Relaxed structures: Pm-3m YMg(100) on Fm-3m SrO(100)

1 cell of YMg(100) on 1 of SrO(100), with [001] along [011]; the film is strained by −4.2% and −4.2% in the plane and +6.3% along its normal. The learned potential PET-MAD placed the film on the substrate, for up to three pairs of terminations. DFT then relaxed up to 6 Å on each side of the interface, with the rest of the substrate held and the rest of the film rigid, and the same atoms of each slab alone.

The interface (4 Mg, 7 O, 7 Sr and 4 Y atoms), relaxed in r2SCAN+rVV10:
22
Lattice="3.6408 0 0 0 3.6408 0 0 0 46.08" pbc="T T F"
Sr 3.64 0 7.049
O 1.819 1.816 7.12
O 3.639 0.001 9.6
Sr 1.821 1.822 9.599
Sr 0 0 12.18
O 1.82 1.82 12.18
O 0 0 14.755
Sr 1.82 1.82 14.755
Sr 0 0 17.329
O 1.82 1.82 17.329
Sr 1.822 1.82 19.88
O 0.002 3.64 19.907
Sr 0.004 3.64 22.431
O 1.825 1.819 22.572
Y 1.825 1.819 24.906
Mg 0.006 3.639 26.83
Y 1.826 1.818 28.845
Mg 0.006 3.639 30.901
Y 1.827 1.818 32.922
Mg 0.009 3.638 34.93
Y 1.826 1.818 36.955
Mg 0.007 3.639 39.013

The strained slab of Pm-3m YMg(100) alone (4 Mg and 4 Y atoms), relaxed in r2SCAN+rVV10:
8
Lattice="3.6408 0 0 0 3.6408 0 0 0 28" pbc="T T F"
Y 1.833 1.815 7.045
Mg 0.012 3.635 8.937
Y 1.833 1.815 10.88
Mg 0.012 3.635 12.926
Y 1.833 1.815 14.948
Mg 0.014 3.635 16.956
Y 1.832 1.815 18.98
Mg 0.013 3.636 21.039

The interface (4 Mg, 7 O, 7 Sr and 4 Y atoms), relaxed in r2SCAN+rVV10:
22
Lattice="3.6408 0 0 0 3.6408 0 0 0 44.8" pbc="T T F"
Sr 3.64 0 6.528
O 1.819 1.816 6.599
O 3.639 0.001 9.08
Sr 1.821 1.822 9.078
Sr 0 0 11.66
O 1.82 1.82 11.66
O 0 0 14.234
Sr 1.82 1.82 14.234
Sr 0 0 16.809
O 1.82 1.82 16.809
Sr 1.821 1.819 19.373
O 0 3.64 19.387
O 1.821 1.818 21.94
Sr 0.001 3.639 21.936
Mg 1.821 1.818 24.058
Y 0.001 3.637 26.196
Mg 1.821 1.817 28.288
Y 0.001 3.637 30.353
Mg 1.822 1.817 32.374
Y 3.638 3.639 34.38
Mg 1.821 1.819 36.392
Y 3.64 3.64 38.342

The strained slab of Pm-3m YMg(100) alone (4 Mg and 4 Y atoms), relaxed in r2SCAN+rVV10:
8
Lattice="3.6408 0 0 0 3.6408 0 0 0 28" pbc="T T F"
Mg 1.825 1.811 6.879
Y 0.003 3.631 8.983
Mg 1.823 1.811 11.034
Y 0.001 3.632 13.05
Mg 1.821 1.811 15.072
Y 3.637 3.634 17.078
Mg 1.821 1.814 19.09
Y 3.64 3.634 21.04
